Relaxed structures: Bi3Sr on amorphous HfO2

The learned potential PET-MAD made the oxide and the electrode by melting and quenching. DFT then relaxed the atoms toward forces of 0.1 eV/Å.

A periodic stack of oxide and electrode (Bi23Hf42O84Sr7), relaxed in r2SCAN:
156
Lattice="10.5 0 0 0 10.5 0 0 0 26.5183" pbc="T T T"
Hf 0.618 4.077 0
O 5.048 3.719 0.083
Hf 0.764 0.557 0.306
O 0.282 9.103 0.276
O 8.98 0.566 0.613
Hf 4.381 5.717 0.603
O 2.698 7.475 0.589
O 6.595 5.598 0.729
O 8.9 7.405 0.736
O 6.964 9.235 0.715
Hf 7.513 3.828 0.809
O 5.003 1.21 1.24
Hf 3.433 2.846 1.173
Hf 0.666 7.369 1.266
Hf 7.062 7.417 1.613
O 2.194 10.198 1.684
O 1.517 3.452 1.792
O 9.39 3.567 1.768
O 5.029 7.335 1.819
Hf 3.793 8.997 1.862
O 3.961 4.648 2.236
O 0.356 1.092 2.276
O 7.079 2.541 2.307
Hf 8.849 1.368 2.538
O 0.295 5.959 2.696
O 10.381 8.497 2.9
O 7.355 0.21 3.223
Hf 5.606 1.369 3.215
O 3.712 2.295 3.159
O 2.478 8.157 3.277
O 7.112 5.524 3.396
O 7.597 7.977 3.449
O 4.632 9.959 3.406
Hf 1.038 10.062 3.441
Hf 0.333 3.957 3.488
O 9.157 2.644 4.136
Hf 3.882 4.088 4.217
Hf 9.607 7.045 4.203
O 9.704 0.137 4.354
O 2.045 4.897 4.419
O 5.79 3.133 4.526
Hf 7.711 4.059 4.733
O 9.53 5.071 4.709
O 4.434 6.019 4.7
Hf 2.464 6.926 4.823
O 2.359 0.125 4.901
Hf 6.328 6.709 4.874
Hf 7.574 9.621 4.975
O 0.908 2.601 5.103
O 5.889 0.635 5.276
O 0.63 7.455 5.402
O 5.903 8.584 5.549
Hf 4.191 9.744 5.48
O 8.494 7.883 5.681
Hf 9.5 1.532 5.948
O 3.764 3.047 6.042
O 6.939 5.336 6.053
O 3.264 8.141 6.117
O 7.672 2.61 6.247
Hf 2.148 1.661 6.32
Hf 5.59 2.19 6.502
O 8.381 10.489 6.552
O 4.002 0.606 6.995
O 0.533 0.689 6.961
Sr 10.105 8.816 7.34
Bi 9.259 3.387 9.089
Bi 2.202 3.057 9.171
Bi 4.411 5.171 9.437
Sr 3.726 0.055 9.457
Bi 6.109 2.607 9.485
Bi 5.953 8.075 10.056
Bi 10.2 0.495 10.211
Bi 1.836 7.806 10.46
Bi 9.217 7.915 10.741
Bi 0.357 3.321 11.603
Sr 7.299 5.162 11.752
Sr 7.166 0.097 12.149
Bi 3.858 5.067 12.446
Bi 4.162 8.349 12.453
Bi 4.033 1.844 12.648
Sr 0.978 9.943 13.137
Bi 8.825 8.299 14.54
Bi 9.138 1.64 14.616
Bi 9.215 4.768 14.891
Bi 5.78 1.647 15.194
Bi 2.276 1.81 15.178
Bi 5.827 4.841 15.173
Bi 2.037 4.837 15.312
Bi 6.466 8.764 16.381
Bi 9.098 10.271 16.979
Sr 9.8 6.924 17.574
Bi 0.354 3.704 17.694
Sr 4.02 3.399 17.925
Bi 6.656 6.02 17.996
O 0.826 7.11 19.582
O 3.345 5.011 19.699
O 1.274 0.089 19.843
O 3.928 1.881 19.919
Hf 1.473 5.242 20.082
O 8.871 8.503 20.192
O 1.107 3.183 20.641
Hf 0.483 8.893 20.555
O 7.512 1.22 20.743
Hf 4.922 5.729 20.718
O 4.407 7.652 20.668
Hf 2.184 1.489 20.844
O 5.95 3.724 20.87
Hf 5.599 1.648 21.194
O 9.294 4.717 21.305
O 5.78 10.059 21.332
Hf 7.931 9.853 21.389
Hf 8.754 6.777 21.589
O 6.771 5.965 21.682
O 2.011 9.122 21.934
Hf 4.088 9.127 21.872
O 1.632 5.166 22.14
O 9.853 10.028 22.118
O 10.47 7.558 22.154
O 3.69 0.819 22.264
Hf 7.459 4.033 22.293
Hf 0.265 3.625 22.533
O 7.467 8.191 22.518
O 4.282 5.782 22.641
O 1.353 1.864 22.82
O 6.35 2.325 22.985
O 8.988 2.812 23.263
O 8.582 5.804 23.404
Hf 6.13 6.819 23.609
O 4.718 8.446 23.615
Hf 0.526 9.01 23.582
Hf 2.677 5.339 23.937
O 3.585 3.355 23.985
O 6.409 4.724 23.98
Hf 2.839 1.388 24.155
O 1.915 7.253 24.203
O 0.911 4.249 24.373
O 2.237 9.924 24.592
Hf 5.451 3.105 24.653
O 9.675 8.015 24.665
O 10.143 0.057 24.84
O 4.773 1.124 24.832
Hf 8.829 1.671 24.927
O 7.548 10.481 24.902
O 4.385 6.412 25.153
O 7.158 7.322 25.248
Hf 3.339 8.241 25.19
Hf 8.89 6.241 25.305
O 7.075 2.292 25.926
O 8.834 4.294 25.87
O 10.438 2.266 25.959
Hf 8.765 9.233 26.057
Hf 5.944 0.258 26.225
O 2.427 1.729 26.215
O 2.668 4.658 26.329
O 0.249 6.041 26.346
O 4.433 9.407 26.456

A periodic stack of oxide and electrode (Bi23Hf42O84Sr7), relaxed in r2SCAN:
156
Lattice="10.5 0 0 0 10.5 0 0 0 26.0224" pbc="T T T"
Hf 8.312 4.891 0.188
Hf 8.329 9.742 0.179
Hf 5.581 7.182 0.434
O 1.84 0.628 0.488
O 9.828 8.386 0.512
O 4.385 0.606 0.858
O 7.076 0.945 0.923
O 1.696 5.802 1.062
O 6.804 8.843 1.14
O 1.757 8.475 1.226
O 7.134 6.16 1.326
O 5.209 3.123 1.468
O 9.744 5.473 1.535
O 4.256 5.859 1.534
O 0.027 2.631 1.585
O 2.672 3.404 1.609
O 4.346 8.504 1.611
O 7.941 3.741 1.939
O 9.294 10.478 1.91
Hf 2.719 1.317 2.239
Hf 5.809 10.248 2.286
Hf 8.587 1.883 2.382
Hf 0.719 4.395 2.386
Hf 2.896 7.192 2.393
Hf 10.486 8.877 2.495
Hf 4.452 4.241 2.856
O 1.409 10.421 2.954
Hf 8.027 5.718 3.181
O 8.967 7.553 3.282
O 4.075 0.265 3.382
O 6.958 1.171 3.365
O 1.096 7.286 3.437
O 2.464 5.105 3.528
O 5.883 5.446 3.685
O 1.936 2.273 3.934
O 9.604 4.472 3.94
O 6.172 9.397 4.111
O 9.494 1.683 4.271
O 3.529 7.719 4.287
O 10.058 9.556 4.489
O 4.512 3.22 4.61
Hf 0.897 0.563 4.786
Hf 4.301 9.517 5.124
Hf 7.315 0.434 5.203
Hf 1.738 6.446 5.205
O 7.607 6.507 5.18
Hf 9.038 7.967 5.339
Hf 2.639 3.496 5.524
Hf 5.449 6.253 5.581
Hf 9.722 3.27 5.654
O 0.922 4.613 5.723
O 2.47 10.252 5.787
O 7.573 2.388 5.876
O 3.445 5.505 5.886
O 5.543 0.544 6.123
O 0.198 7.288 6.121
O 0.755 2.073 6.244
O 8.059 9.429 6.341
O 5.141 8.103 6.394
Hf 5.62 2.852 6.471
O 5.934 4.754 6.7
O 3.602 2.651 6.998
Sr 2.145 1.042 8.112
Sr 6.348 9.312 8.181
Bi 9.083 4.096 8.643
Bi 6.669 2.266 9.304
Bi 3.359 9.315 10.544
Bi 3.89 2.926 10.648
Bi 6.028 7.023 10.813
Bi 0.243 10.143 10.834
Bi 0.431 2.817 10.861
Bi 3.264 5.884 11.171
Bi 9.029 6.293 11.434
Bi 7.511 10.18 11.448
Bi 8.001 3.294 12.041
Bi 4.556 0.63 12.522
Bi 7.449 7.822 13.539
Sr 9.878 0.64 13.92
Sr 3.617 7.917 13.869
Bi 0.208 7.754 14.59
Bi 1.568 3.484 14.722
Bi 4.974 4.118 14.869
Bi 8.348 3.56 15.322
Bi 4.973 9.904 16.439
Bi 1.489 9.998 16.437
Bi 3.551 2.163 16.624
Bi 1.412 5.876 16.587
Bi 7.973 0.739 16.694
Bi 4.385 6.409 16.87
Sr 8.922 8.083 17.549
Sr 0.209 2.743 17.86
Sr 6.138 3.449 18.25
O 0.031 8.365 19.242
O 5.348 1.398 19.62
O 1.464 1.58 19.567
O 7.508 8.768 19.629
Hf 5.241 9.655 19.599
Hf 1.279 9.953 19.572
O 3.713 3.805 19.746
O 6.067 5.414 19.655
O 3.342 10.185 19.668
O 8.863 6.21 19.961
Hf 3.438 1.895 20.127
O 5 7.737 20.077
O 10.243 3.442 20.156
Hf 3.983 5.699 20.242
O 7.478 3.049 20.257
O 2.053 6.226 20.336
Hf 6.893 6.941 20.519
O 10.114 0.236 20.625
Hf 0.36 7.105 20.757
Hf 8.738 4.406 20.988
Hf 8.445 9.738 21.198
O 1.526 8.751 21.298
Hf 6.368 1.875 21.414
O 6.306 10.322 21.357
Hf 0.375 2.014 21.482
O 2.277 0.946 21.791
O 4.412 2.224 21.963
O 4.671 5.512 22.12
O 9.507 8.303 22.084
O 7.457 5.689 22.203
O 8.247 0.99 22.293
O 10.162 5.774 22.264
O 6.955 8.126 22.279
O 1.667 3.498 22.352
O 4.225 9.097 22.497
O 9.498 3.254 22.594
Hf 2.448 9.643 22.84
O 6.786 3.234 22.871
Hf 2.919 2.234 23.445
Hf 8.469 7.066 23.421
Hf 5.939 9.471 23.462
Hf 5.798 4.882 23.581
O 0.778 1.369 23.67
Hf 0.462 4.547 23.698
Hf 8.258 2.223 23.961
O 6.392 0.846 24.246
O 3.369 0.434 24.303
O 1.882 5.771 24.512
O 7.83 8.779 24.475
O 4.396 3.292 24.601
O 1.829 8.675 24.565
O 7.178 6.022 24.729
O 9.794 6.204 24.82
O 1.839 3.284 25.022
O 9.687 3.547 25.062
O 4.719 5.797 25.103
O 4.972 8.683 25.082
O 9.179 0.911 25.28
O 7.126 3.341 25.369
Hf 0.483 1.814 25.65
Hf 0.9 7.223 25.726
Hf 5.625 2.027 25.877
Hf 3.131 4.782 25.862
Hf 3.23 9.525 25.951
